Relaxed structures from a DFT study of these cases:
- a single Ir adatom on bare monoclinic HfO2(-111)
- a 2-atom Ir cluster on bare monoclinic HfO2(-111)
- a 3-atom Ir cluster on bare monoclinic HfO2(-111)
- a 4-atom Ir cluster on bare monoclinic HfO2(-111)
- a 5-atom Ir cluster on bare monoclinic HfO2(-111)
- a 6-atom Ir cluster on bare monoclinic HfO2(-111)

They can include metastable forms and reference structures, such as a clean host or a free molecule. Learned potentials proposed many of the starting structures, and made any amorphous part.

A slab (Hf36Ir2O72, net moment 2 μB), relaxed in r2SCAN+rVV10 with the first 36 atoms held:
110
Lattice="11.8704 0 0 -4.9449 11.0328 0 0 0 27.3" pbc="T T F"
O 7.924 3.174 2
O 2.319 6.852 2
O -3.286 10.529 2
O 10.59 0.416 2.448
O 4.985 4.093 2.448
O -0.62 7.771 2.448
O 4.385 0.5 2.553
O -1.22 4.177 2.553
O 5.045 7.855 2.553
O 8.164 0.628 2.949
Hf 9.442 2.306 2.904
O 2.559 4.306 2.949
Hf 3.837 5.984 2.904
O -3.046 7.983 2.949
Hf -1.768 9.662 2.904
O 1.771 1.988 3.136
O 8.036 5.665 3.136
O 2.431 9.343 3.136
Hf 3.79 2.556 3.16
Hf -1.815 6.234 3.16
Hf 4.451 9.911 3.16
Hf 6.25 0.095 3.445
Hf 0.579 0.316 3.425
Hf 0.645 3.772 3.445
Hf 6.844 3.994 3.425
Hf 6.91 7.45 3.445
Hf 1.239 7.671 3.425
O 5.826 2.098 3.943
O 0.221 5.776 3.943
O 6.486 9.454 3.943
O -0.571 2.208 4.154
O 5.695 5.886 4.154
O 0.09 9.564 4.154
O 8.513 3.06 4.492
O 2.908 6.738 4.492
O -2.697 10.416 4.492
O 3.741 2.891 5.126
O -1.869 6.577 5.134
O 4.395 10.263 5.124
O 6.634 0.184 5.498
O 1.036 3.857 5.496
O 7.298 7.521 5.497
O 0.226 0.271 5.737
O 6.499 3.946 5.73
O 0.885 7.624 5.736
Hf 5.49 2.02 6.028
Hf -0.12 5.708 6.031
Hf 6.147 9.382 6.045
O 4.219 0.43 6.223
O -1.391 4.107 6.172
O 4.875 7.786 6.187
Hf -0.289 2.241 6.274
Hf 5.984 5.921 6.269
Hf 0.375 9.604 6.302
Hf 8.545 3.545 6.493
Hf 2.93 7.235 6.498
Hf -2.675 10.859 6.498
O 9.654 1.677 6.599
O 4.035 5.361 6.56
O -1.562 9.015 6.57
Hf 8.375 0.071 6.739
Hf 2.779 3.783 6.712
Hf -2.841 7.441 6.753
O 1.789 1.826 7.035
O 2.408 9.206 7.049
O 8.033 5.517 7.062
O -3.983 9.272 7.246
O 7.226 1.925 7.277
O 1.614 5.61 7.275
O 4.536 2.92 7.624
O 5.121 10.211 7.63
O -1.086 6.538 7.657
O -0.199 2.809 8.276
O 5.991 6.375 8.279
O 0.358 10.03 8.331
O 8.869 3.555 8.609
O 3.221 7.246 8.609
O -2.363 10.902 8.64
O 2.439 3.702 8.799
O 8.018 0.002 8.851
O -3.158 7.38 8.854
Hf 1.527 1.789 9.215
O 0.109 0.202 9.288
Hf 7.612 2.009 9.323
Hf 2.018 5.684 9.328
Hf 7.675 5.493 9.35
Hf 2.018 9.149 9.382
Hf -3.631 9.349 9.407
Hf 4.508 3.292 9.583
O 6.528 3.81 9.637
Hf -1.106 6.824 9.636
Hf 5.064 10.57 9.628
O 0.893 7.432 9.677
O 6.31 8.844 9.707
O 5.712 1.502 9.844
Hf -1.222 3.443 9.84
O 0.131 5.077 9.907
Hf 5.06 7.173 9.856
Hf -0.548 10.906 9.952
O 9.463 1.618 10.226
O 3.878 5.292 10.218
O 3.321 1.799 10.254
O -2.327 5.309 10.32
O 3.9 9.018 10.345
O -1.61 8.756 10.361
O 0.263 2.421 10.847
O 6.601 6.328 10.762
O 0.992 9.998 10.813
Ir 0.636 0.475 11.382
Ir -2.611 9.939 11.726

A slab (Hf36Ir2O72, net moment 2 μB), relaxed in r2SCAN+rVV10 with the first 36 atoms held:
110
Lattice="11.8704 0 0 -4.9449 11.0328 0 0 0 27.3" pbc="T T F"
O 7.924 3.174 2
O 2.319 6.852 2
O -3.286 10.529 2
O 10.59 0.416 2.448
O 4.985 4.093 2.448
O -0.62 7.771 2.448
O 4.385 0.5 2.553
O -1.22 4.177 2.553
O 5.045 7.855 2.553
O 8.164 0.628 2.949
Hf 9.442 2.306 2.904
O 2.559 4.306 2.949
Hf 3.837 5.984 2.904
O -3.046 7.983 2.949
Hf -1.768 9.662 2.904
O 1.771 1.988 3.136
O 8.036 5.665 3.136
O 2.431 9.343 3.136
Hf 3.79 2.556 3.16
Hf -1.815 6.234 3.16
Hf 4.451 9.911 3.16
Hf 6.25 0.095 3.445
Hf 0.579 0.316 3.425
Hf 0.645 3.772 3.445
Hf 6.844 3.994 3.425
Hf 6.91 7.45 3.445
Hf 1.239 7.671 3.425
O 5.826 2.098 3.943
O 0.221 5.776 3.943
O 6.486 9.454 3.943
O -0.571 2.208 4.154
O 5.695 5.886 4.154
O 0.09 9.564 4.154
O 8.513 3.06 4.492
O 2.908 6.738 4.492
O -2.697 10.416 4.492
O 3.728 2.897 5.118
O -1.866 6.569 5.134
O 4.399 10.254 5.132
O 6.634 0.154 5.503
O 1.029 3.866 5.494
O 7.302 7.534 5.496
O 0.227 0.259 5.736
O 6.49 3.954 5.728
O 0.897 7.627 5.729
Hf -0.117 5.701 6.033
Hf 6.147 9.378 6.034
Hf 5.487 2.031 6.051
O 4.226 0.419 6.241
O -1.388 4.113 6.2
O 4.872 7.788 6.169
Hf -0.278 2.246 6.273
Hf 5.977 5.923 6.277
Hf 0.373 9.591 6.288
Hf 8.536 3.525 6.491
Hf 2.938 7.226 6.49
O -1.583 9.024 6.538
Hf -2.674 10.889 6.493
O 9.667 1.67 6.586
O 4.04 5.373 6.598
Hf 8.378 0.092 6.74
Hf 2.77 3.762 6.736
Hf -2.832 7.439 6.735
O 1.759 1.835 7.039
O 8.037 5.512 7.042
O 2.424 9.199 7.082
O 7.258 1.926 7.217
O 1.619 5.621 7.282
O -3.996 9.259 7.29
O 4.457 2.903 7.584
O -1.063 6.594 7.653
O 5.183 10.214 7.655
O -0.24 2.753 8.276
O 6.056 6.5 8.279
O 0.338 9.878 8.338
O 8.854 3.6 8.64
O 3.229 7.278 8.629
O -2.392 10.895 8.603
O 2.409 3.688 8.843
O -3.163 7.343 8.841
O 3.094 11.029 8.826
O 6.385 3.838 9.231
Hf 1.386 1.778 9.331
Hf 7.757 5.44 9.275
Hf 2.002 5.706 9.332
Hf 2.108 9.143 9.337
Hf -3.616 9.332 9.344
O 5.593 1.386 9.374
Hf 7.656 2.002 9.361
O 0.224 0.084 9.609
Hf 4.397 3.206 9.607
Hf -1.109 6.915 9.628
Hf 5.137 10.57 9.622
O 0.102 5.17 9.814
O 0.921 7.508 9.788
Hf -0.619 10.826 9.83
Hf -1.176 3.474 9.877
Hf 5.08 7.1 9.876
O 6.396 8.767 9.955
O 9.613 1.56 10.103
O 3.841 5.313 10.207
O 3.236 1.635 10.303
O -2.305 5.394 10.33
O -1.741 8.964 10.251
O 3.938 9.026 10.333
O 0.348 2.605 10.771
O 6.53 5.985 10.793
O 1.083 10.206 10.847
Ir 6.488 3.573 11.356
Ir 6.35 1.207 11.543

A slab (Hf36Ir2O72), relaxed in r2SCAN+rVV10 with the first 36 atoms held:
110
Lattice="11.8704 0 0 -4.9449 11.0328 0 0 0 27.3" pbc="T T F"
O 7.924 3.174 2
O 2.319 6.852 2
O -3.286 10.529 2
O 10.59 0.416 2.448
O 4.985 4.093 2.448
O -0.62 7.771 2.448
O 4.385 0.5 2.553
O -1.22 4.177 2.553
O 5.045 7.855 2.553
O 8.164 0.628 2.949
Hf 9.442 2.306 2.904
O 2.559 4.306 2.949
Hf 3.837 5.984 2.904
O -3.046 7.983 2.949
Hf -1.768 9.662 2.904
O 1.771 1.988 3.136
O 8.036 5.665 3.136
O 2.431 9.343 3.136
Hf 3.79 2.556 3.16
Hf -1.815 6.234 3.16
Hf 4.451 9.911 3.16
Hf 6.25 0.095 3.445
Hf 0.579 0.316 3.425
Hf 0.645 3.772 3.445
Hf 6.844 3.994 3.425
Hf 6.91 7.45 3.445
Hf 1.239 7.671 3.425
O 5.826 2.098 3.943
O 0.221 5.776 3.943
O 6.486 9.454 3.943
O -0.571 2.208 4.154
O 5.695 5.886 4.154
O 0.09 9.564 4.154
O 8.513 3.06 4.492
O 2.908 6.738 4.492
O -2.697 10.416 4.492
O 3.738 2.878 5.133
O -1.875 6.588 5.143
O 4.386 10.249 5.111
O 6.62 0.181 5.492
O 1.038 3.842 5.501
O 7.306 7.512 5.502
O 0.224 0.261 5.734
O 6.514 3.959 5.739
O 0.895 7.625 5.73
Hf 5.482 2.021 6.03
Hf -0.132 5.715 6.034
Hf 6.163 9.371 6.04
O -1.388 4.112 6.176
O 4.885 7.777 6.215
O 4.213 0.432 6.255
Hf -0.28 2.233 6.273
Hf 5.992 5.923 6.278
Hf 0.369 9.605 6.292
Hf 8.549 3.562 6.496
O 4.029 5.341 6.543
Hf 2.939 7.199 6.47
Hf -2.69 10.841 6.523
O 9.64 1.693 6.57
O -1.553 9.027 6.558
Hf 8.371 0.103 6.695
Hf 2.768 3.75 6.729
Hf -2.82 7.46 6.81
O 2.424 9.19 7.041
O 1.785 1.798 7.069
O 8.052 5.553 7.114
O 7.212 1.928 7.27
O 1.621 5.6 7.272
O -3.986 9.257 7.254
O 4.548 2.917 7.644
O 5.097 10.256 7.565
O -1.055 6.575 7.651
O -0.238 2.767 8.261
O 5.961 6.27 8.303
O 0.401 10.051 8.322
O 8.828 3.545 8.594
O 3.224 7.24 8.593
O -2.342 10.795 8.725
O 8.011 0.004 8.812
O 2.434 3.675 8.808
O -3.054 7.453 8.978
Hf 2.133 9.092 9.234
O 0.098 0.171 9.297
Hf 1.398 1.767 9.318
Hf 7.617 2.019 9.313
Hf 2.03 5.649 9.318
Hf 7.666 5.473 9.375
O 6.19 8.793 9.457
Hf -3.776 9.401 9.527
Hf 5.066 10.583 9.534
Hf 4.479 3.276 9.602
O 6.519 3.803 9.71
Hf -1.108 6.695 9.688
O 0.977 7.419 9.743
O 0.132 5.061 9.833
O 5.716 1.498 9.866
Hf -1.206 3.391 9.874
Hf 5.052 7.152 9.852
Hf -0.56 10.982 9.877
O 9.459 1.593 10.206
O 3.869 5.269 10.223
O 3.281 1.761 10.27
O 3.9 9.032 10.317
O 9.522 5.222 10.357
O 0.316 2.514 10.763
O 6.611 6.378 10.768
O 1.13 9.947 10.813
Ir -0.398 8.741 11.233
O -4.174 9.798 11.516
Ir -2.413 9.469 11.88

A slab (Hf36Ir2O72, net moment 2 μB), relaxed in PBEsol with the first 36 atoms held:
110
Lattice="11.8704 0 0 -4.9449 11.0328 0 0 0 27.3" pbc="T T F"
O 7.924 3.174 2
O 2.319 6.852 2
O -3.286 10.529 2
O 10.59 0.416 2.448
O 4.985 4.093 2.448
O -0.62 7.771 2.448
O 4.385 0.5 2.553
O -1.22 4.177 2.553
O 5.045 7.855 2.553
O 8.164 0.628 2.949
Hf 9.442 2.306 2.904
O 2.559 4.306 2.949
Hf 3.837 5.984 2.904
O -3.046 7.983 2.949
Hf -1.768 9.662 2.904
O 1.771 1.988 3.136
O 8.036 5.665 3.136
O 2.431 9.343 3.136
Hf 3.79 2.556 3.16
Hf -1.815 6.234 3.16
Hf 4.451 9.911 3.16
Hf 6.25 0.095 3.445
Hf 0.579 0.316 3.425
Hf 0.645 3.772 3.445
Hf 6.844 3.994 3.425
Hf 6.91 7.45 3.445
Hf 1.239 7.671 3.425
O 5.826 2.098 3.943
O 0.221 5.776 3.943
O 6.486 9.454 3.943
O -0.571 2.208 4.154
O 5.695 5.886 4.154
O 0.09 9.564 4.154
O 8.513 3.06 4.492
O 2.908 6.738 4.492
O -2.697 10.416 4.492
O 3.74 2.887 5.126
O -1.871 6.572 5.134
O 4.393 10.258 5.125
O 6.632 0.184 5.497
O 1.033 3.859 5.495
O 7.295 7.521 5.496
O 0.226 0.268 5.733
O 6.5 3.943 5.726
O 0.886 7.622 5.732
Hf 5.486 2.014 6.022
Hf -0.124 5.704 6.025
Hf 6.144 9.376 6.041
O 4.216 0.426 6.223
O -1.394 4.104 6.173
O 4.871 7.784 6.187
Hf -0.288 2.242 6.269
Hf 5.987 5.922 6.266
Hf 0.377 9.606 6.301
Hf 8.539 3.54 6.492
Hf 2.925 7.231 6.498
Hf -2.682 10.852 6.497
O 9.653 1.677 6.595
O 4.036 5.361 6.56
O -1.562 9.014 6.566
Hf 8.377 0.071 6.743
Hf 2.78 3.785 6.713
Hf -2.841 7.443 6.758
O 1.785 1.824 7.029
O 2.403 9.205 7.05
O 8.028 5.515 7.063
O -3.984 9.267 7.243
O 7.225 1.92 7.274
O 1.615 5.605 7.272
O 4.533 2.917 7.617
O 5.124 10.215 7.63
O -1.087 6.54 7.651
O -0.201 2.804 8.272
O 5.993 6.385 8.274
O 0.352 10.027 8.33
O 8.864 3.551 8.608
O 3.214 7.244 8.608
O -2.372 10.9 8.637
O 2.436 3.696 8.796
O 3.067 11.029 8.848
O -3.158 7.376 8.856
Hf 1.53 1.786 9.202
O 0.1 0.202 9.298
Hf 7.608 2.006 9.318
Hf 7.672 5.487 9.343
Hf 2.018 5.68 9.324
Hf 2.009 9.14 9.376
Hf -3.629 9.345 9.418
Hf 4.505 3.286 9.575
O 6.523 3.805 9.627
Hf -1.107 6.812 9.632
Hf 5.052 10.565 9.63
O 0.89 7.42 9.682
O 6.307 8.843 9.72
Hf -1.228 3.434 9.834
O 5.71 1.502 9.857
O 0.13 5.066 9.91
Hf 5.059 7.169 9.85
Hf -0.551 10.901 9.954
O 9.452 1.614 10.221
O 3.32 1.793 10.247
O 3.876 5.285 10.208
O -2.329 5.299 10.311
O 3.894 9.012 10.337
O -1.603 8.735 10.372
O 0.243 2.395 10.846
O 6.592 6.313 10.756
O 0.988 9.991 10.809
Ir 0.649 0.463 11.34
Ir -2.61 9.937 11.713

A slab (Hf36Ir2O72, net moment 2 μB), relaxed in rev-vdW-DF2 with the first 36 atoms held:
110
Lattice="11.8704 0 0 -4.9449 11.0328 0 0 0 27.3" pbc="T T F"
O 7.924 3.174 2
O 2.319 6.852 2
O -3.286 10.529 2
O 10.59 0.416 2.448
O 4.985 4.093 2.448
O -0.62 7.771 2.448
O 4.385 0.5 2.553
O -1.22 4.177 2.553
O 5.045 7.855 2.553
O 8.164 0.628 2.949
Hf 9.442 2.306 2.904
O 2.559 4.306 2.949
Hf 3.837 5.984 2.904
O -3.046 7.983 2.949
Hf -1.768 9.662 2.904
O 1.771 1.988 3.136
O 8.036 5.665 3.136
O 2.431 9.343 3.136
Hf 3.79 2.556 3.16
Hf -1.815 6.234 3.16
Hf 4.451 9.911 3.16
Hf 6.25 0.095 3.445
Hf 0.579 0.316 3.425
Hf 0.645 3.772 3.445
Hf 6.844 3.994 3.425
Hf 6.91 7.45 3.445
Hf 1.239 7.671 3.425
O 5.826 2.098 3.943
O 0.221 5.776 3.943
O 6.486 9.454 3.943
O -0.571 2.208 4.154
O 5.695 5.886 4.154
O 0.09 9.564 4.154
O 8.513 3.06 4.492
O 2.908 6.738 4.492
O -2.697 10.416 4.492
O 3.735 2.887 5.141
O -1.874 6.575 5.149
O 4.39 10.261 5.139
O 6.636 0.186 5.511
O 1.038 3.859 5.509
O 7.301 7.523 5.51
O 6.496 3.941 5.747
O 0.224 0.267 5.754
O 0.882 7.62 5.753
Hf 5.487 2.018 6.043
Hf -0.123 5.706 6.046
Hf 6.144 9.38 6.062
O 4.213 0.426 6.247
O -1.396 4.104 6.191
O 4.87 7.782 6.206
Hf -0.288 2.244 6.295
Hf 5.986 5.923 6.292
Hf 0.377 9.606 6.327
Hf 8.536 3.536 6.513
Hf 2.922 7.226 6.519
Hf -2.683 10.85 6.518
O 9.652 1.672 6.619
O 4.034 5.355 6.579
O -1.564 9.01 6.59
Hf 2.777 3.775 6.743
Hf 8.374 0.063 6.771
Hf -2.843 7.434 6.785
O 1.783 1.821 7.066
O 8.027 5.512 7.091
O 2.404 9.202 7.076
O 7.218 1.915 7.314
O 1.607 5.6 7.311
O -3.99 9.264 7.283
O 4.536 2.908 7.663
O -1.083 6.53 7.693
O 5.124 10.204 7.669
O -0.212 2.796 8.317
O 5.982 6.367 8.321
O 0.347 10.015 8.376
O 8.864 3.55 8.644
O 3.219 7.241 8.644
O -2.369 10.9 8.681
O 2.436 3.691 8.843
O -3.16 7.371 8.899
O 3.067 11.022 8.894
O 0.097 0.198 9.342
Hf 1.521 1.78 9.26
Hf 7.604 2.002 9.371
Hf 7.668 5.485 9.401
Hf 2.015 5.676 9.377
Hf 2.01 9.139 9.435
Hf -3.63 9.343 9.464
Hf 4.499 3.279 9.636
O 6.52 3.801 9.697
Hf -1.111 6.811 9.686
O 0.889 7.42 9.74
Hf 5.052 10.559 9.685
O 6.305 8.834 9.766
O 5.703 1.489 9.904
Hf -1.236 3.434 9.894
Hf 5.051 7.161 9.915
O 0.128 5.062 9.965
Hf -0.561 10.887 10.019
O 9.447 1.612 10.292
O 3.308 1.788 10.329
O 3.867 5.283 10.286
O -2.335 5.296 10.387
O -1.608 8.745 10.42
O 3.891 9.003 10.417
O 6.6 6.318 10.827
O 0.252 2.411 10.915
O 0.99 9.983 10.881
Ir 0.623 0.464 11.438
Ir -2.626 9.925 11.803

A slab (Hf36Ir3O72, net moment 1 μB), relaxed in r2SCAN+rVV10 with the first 36 atoms held:
111
Lattice="11.8704 0 0 -4.9449 11.0328 0 0 0 27.3" pbc="T T F"
O 7.924 3.174 2
O 2.319 6.852 2
O -3.286 10.529 2
O 10.59 0.416 2.448
O 4.985 4.093 2.448
O -0.62 7.771 2.448
O 4.385 0.5 2.553
O -1.22 4.177 2.553
O 5.045 7.855 2.553
O 8.164 0.628 2.949
Hf 9.442 2.306 2.904
O 2.559 4.306 2.949
Hf 3.837 5.984 2.904
O -3.046 7.983 2.949
Hf -1.768 9.662 2.904
O 1.771 1.988 3.136
O 8.036 5.665 3.136
O 2.431 9.343 3.136
Hf 3.79 2.556 3.16
Hf -1.815 6.234 3.16
Hf 4.451 9.911 3.16
Hf 6.25 0.095 3.445
Hf 0.579 0.316 3.425
Hf 0.645 3.772 3.445
Hf 6.844 3.994 3.425
Hf 6.91 7.45 3.445
Hf 1.239 7.671 3.425
O 5.826 2.098 3.943
O 0.221 5.776 3.943
O 6.486 9.454 3.943
O -0.571 2.208 4.154
O 5.695 5.886 4.154
O 0.09 9.564 4.154
O 8.513 3.06 4.492
O 2.908 6.738 4.492
O -2.697 10.416 4.492
O 3.74 2.898 5.137
O -1.876 6.596 5.113
O 4.406 10.257 5.132
O 6.64 0.182 5.498
O 1.03 3.823 5.497
O 7.295 7.55 5.497
O 0.248 0.282 5.729
O 6.491 3.943 5.736
O 0.885 7.633 5.71
Hf 5.487 2.022 6.031
Hf -0.126 5.71 6.038
Hf 6.152 9.387 6.03
O 4.213 0.428 6.164
O -1.388 4.096 6.192
O 4.882 7.795 6.194
Hf -0.29 2.245 6.278
Hf 5.986 5.933 6.289
Hf 0.377 9.589 6.293
Hf 8.532 3.548 6.487
Hf 2.931 7.209 6.477
Hf -2.66 10.915 6.497
O 9.625 1.682 6.557
O 4.066 5.35 6.594
O -1.554 9.044 6.636
Hf 8.376 0.092 6.733
Hf 2.777 3.772 6.748
Hf -2.837 7.435 6.738
O 8.008 5.528 7.048
O 2.449 9.196 7.023
O 1.761 1.862 7.112
O 1.654 5.589 7.17
O 7.209 1.917 7.286
O -3.983 9.314 7.284
O -1.217 6.476 7.584
O 5.209 10.285 7.643
O 4.527 2.848 7.669
O -0.326 2.605 8.318
O 6.018 6.434 8.311
O 0.484 10.249 8.288
O 8.8 3.562 8.598
O 3.323 7.267 8.627
O -2.341 10.961 8.627
O 8.05 0.009 8.834
O 0.752 7.567 8.822
O 2.486 3.765 8.855
O -3.158 7.401 8.856
Hf 2.133 9.079 9.245
Hf 7.588 1.992 9.332
Hf 1.995 5.806 9.293
Hf -3.577 9.412 9.326
Hf 1.419 1.869 9.363
O -0.006 5.117 9.44
Hf 7.671 5.493 9.351
Hf 4.497 3.193 9.637
O 6.496 3.784 9.632
Hf -1.118 6.967 9.58
Hf 5.157 10.633 9.605
O 0.275 0.201 9.749
Hf -1.319 3.471 9.831
O 6.393 8.896 9.83
Hf 5.121 7.241 9.921
Hf -0.54 10.801 9.861
O 5.739 1.424 9.994
O 9.464 1.644 10.245
O -1.731 9.018 10.214
O 3.274 1.681 10.326
O 4.108 5.214 10.329
O -2.321 5.348 10.295
O 3.987 9.124 10.289
O 0.379 2.91 10.811
O 6.658 6.347 10.793
O 0.895 9.606 10.825
Ir 0.684 5.174 11.367
Ir 1.32 7.618 11.516
Ir 2.981 5.923 11.887

A slab (Hf36Ir3O72, net moment 1 μB), relaxed in r2SCAN+rVV10 with the first 36 atoms held:
111
Lattice="11.8704 0 0 -4.9449 11.0328 0 0 0 27.3" pbc="T T F"
O 7.924 3.174 2
O 2.319 6.852 2
O -3.286 10.529 2
O 10.59 0.416 2.448
O 4.985 4.093 2.448
O -0.62 7.771 2.448
O 4.385 0.5 2.553
O -1.22 4.177 2.553
O 5.045 7.855 2.553
O 8.164 0.628 2.949
Hf 9.442 2.306 2.904
O 2.559 4.306 2.949
Hf 3.837 5.984 2.904
O -3.046 7.983 2.949
Hf -1.768 9.662 2.904
O 1.771 1.988 3.136
O 8.036 5.665 3.136
O 2.431 9.343 3.136
Hf 3.79 2.556 3.16
Hf -1.815 6.234 3.16
Hf 4.451 9.911 3.16
Hf 6.25 0.095 3.445
Hf 0.579 0.316 3.425
Hf 0.645 3.772 3.445
Hf 6.844 3.994 3.425
Hf 6.91 7.45 3.445
Hf 1.239 7.671 3.425
O 5.826 2.098 3.943
O 0.221 5.776 3.943
O 6.486 9.454 3.943
O -0.571 2.208 4.154
O 5.695 5.886 4.154
O 0.09 9.564 4.154
O 8.513 3.06 4.492
O 2.908 6.738 4.492
O -2.697 10.416 4.492
O 3.739 2.9 5.132
O -1.877 6.584 5.121
O 4.401 10.242 5.132
O 6.641 0.177 5.496
O 1.027 3.829 5.499
O 7.299 7.544 5.498
O 0.241 0.273 5.729
O 6.492 3.942 5.737
O 0.884 7.634 5.725
Hf 5.487 2.022 6.03
Hf -0.125 5.71 6.046
Hf 6.154 9.377 6.031
O 4.211 0.433 6.168
O -1.384 4.098 6.223
O 4.883 7.79 6.206
Hf -0.288 2.238 6.279
Hf 5.988 5.929 6.293
Hf 0.372 9.596 6.281
O 9.623 1.674 6.535
Hf 8.531 3.544 6.49
Hf 2.933 7.202 6.484
Hf -2.666 10.908 6.495
O 4.061 5.345 6.591
O -1.56 9.046 6.611
Hf 8.379 0.089 6.727
Hf 2.772 3.767 6.739
Hf -2.83 7.432 6.75
O 2.439 9.184 7.041
O 1.76 1.853 7.093
O 8.017 5.522 7.052
O 1.647 5.601 7.191
O 7.209 1.91 7.282
O -3.983 9.295 7.288
O -1.162 6.538 7.608
O 5.208 10.28 7.64
O 4.527 2.853 7.656
O -0.335 2.555 8.32
O 6.004 6.408 8.312
O 0.462 10.192 8.282
O 8.801 3.54 8.594
O 3.287 7.264 8.635
O -2.362 10.945 8.622
O 8.049 0.004 8.825
O 2.463 3.713 8.84
O -3.177 7.372 8.867
O 0.768 7.531 9.139
Hf 7.589 1.982 9.33
Hf 2.044 5.717 9.328
Hf 2.157 9.111 9.26
Hf -3.591 9.39 9.334
Hf 1.414 1.834 9.365
O -0.017 5.079 9.444
Hf 7.644 5.472 9.36
Hf 4.495 3.178 9.626
O 6.498 3.761 9.642
Hf -1.177 6.908 9.64
Hf 5.165 10.619 9.606
O 0.272 0.166 9.773
Hf -1.315 3.433 9.839
O 6.376 8.867 9.816
O 5.729 1.41 9.946
Hf 5.091 7.209 9.929
Hf -0.554 10.799 9.854
O 4.102 5.183 10.24
O -1.749 9.003 10.223
O 9.456 1.617 10.255
O 3.271 1.662 10.326
O -2.355 5.302 10.317
O 3.981 9.126 10.295
O 0.371 2.857 10.805
O 6.635 6.328 10.8
O 0.911 9.714 10.827
Ir 0.621 5.198 11.38
Ir 1.129 7.677 11.422
Ir 2.914 6.015 11.846

A slab (Hf36Ir3O72, net moment 3 μB), relaxed in r2SCAN+rVV10 with the first 36 atoms held:
111
Lattice="11.8704 0 0 -4.9449 11.0328 0 0 0 27.3" pbc="T T F"
O 7.924 3.174 2
O 2.319 6.852 2
O -3.286 10.529 2
O 10.59 0.416 2.448
O 4.985 4.093 2.448
O -0.62 7.771 2.448
O 4.385 0.5 2.553
O -1.22 4.177 2.553
O 5.045 7.855 2.553
O 8.164 0.628 2.949
Hf 9.442 2.306 2.904
O 2.559 4.306 2.949
Hf 3.837 5.984 2.904
O -3.046 7.983 2.949
Hf -1.768 9.662 2.904
O 1.771 1.988 3.136
O 8.036 5.665 3.136
O 2.431 9.343 3.136
Hf 3.79 2.556 3.16
Hf -1.815 6.234 3.16
Hf 4.451 9.911 3.16
Hf 6.25 0.095 3.445
Hf 0.579 0.316 3.425
Hf 0.645 3.772 3.445
Hf 6.844 3.994 3.425
Hf 6.91 7.45 3.445
Hf 1.239 7.671 3.425
O 5.826 2.098 3.943
O 0.221 5.776 3.943
O 6.486 9.454 3.943
O -0.571 2.208 4.154
O 5.695 5.886 4.154
O 0.09 9.564 4.154
O 8.513 3.06 4.492
O 2.908 6.738 4.492
O -2.697 10.416 4.492
O 3.744 2.902 5.13
O -1.865 6.578 5.135
O 4.395 10.278 5.113
O 6.636 0.195 5.498
O 1.036 3.858 5.498
O 7.298 7.506 5.495
O 0.225 0.278 5.718
O 6.509 3.959 5.728
O 0.886 7.622 5.737
Hf 5.49 2.029 6.028
Hf -0.116 5.703 6.031
Hf 6.145 9.384 6.037
O 4.217 0.44 6.191
O -1.39 4.107 6.168
O 4.875 7.777 6.175
Hf -0.282 2.237 6.294
Hf 5.977 5.923 6.275
Hf 0.379 9.611 6.291
Hf 8.548 3.561 6.496
Hf 2.93 7.229 6.488
Hf -2.678 10.885 6.482
O 9.659 1.686 6.634
O 4.027 5.358 6.564
O -1.543 9.026 6.596
Hf 8.373 0.08 6.732
Hf 2.77 3.77 6.732
Hf -2.831 7.446 6.745
O 1.786 1.838 7.036
O 2.409 9.207 7.044
O 8.025 5.535 7.1
O -3.957 9.265 7.187
O 7.228 1.958 7.282
O 1.607 5.596 7.282
O 4.544 2.922 7.638
O 5.06 10.152 7.589
O -1.078 6.531 7.665
O -0.181 2.875 8.298
O 5.962 6.348 8.305
O 0.418 10.116 8.305
O 8.878 3.599 8.621
O 3.207 7.238 8.595
O -2.292 10.942 8.627
O 2.44 3.688 8.83
O 8.052 0.049 8.85
O 0.109 0.197 8.908
O -3.129 7.43 8.855
Hf 1.472 1.723 9.262
Hf 7.632 2.055 9.322
Hf 1.995 5.671 9.327
Hf -3.559 9.442 9.318
Hf 7.675 5.554 9.373
Hf 2.063 9.171 9.351
O 6.277 8.831 9.537
Hf 4.497 3.28 9.597
Hf -1.096 6.878 9.634
O 0.903 7.459 9.625
Hf 5.13 10.651 9.57
O 6.536 3.875 9.705
O 5.737 1.543 9.841
Hf 4.966 7.155 9.84
Hf -1.214 3.474 9.852
Hf -0.489 10.917 9.925
O 0.138 5.107 9.98
O 9.492 1.667 10.216
O 3.869 5.318 10.237
O 3.328 1.773 10.273
O -2.328 5.357 10.322
O -1.494 8.873 10.281
O 3.938 9.029 10.294
O 6.63 6.538 10.799
O 1.053 10.024 10.791
O 0.272 2.336 10.86
Ir 6.93 9.102 11.455
Ir 0.531 0.455 11.651
Ir -2.611 9.816 11.836
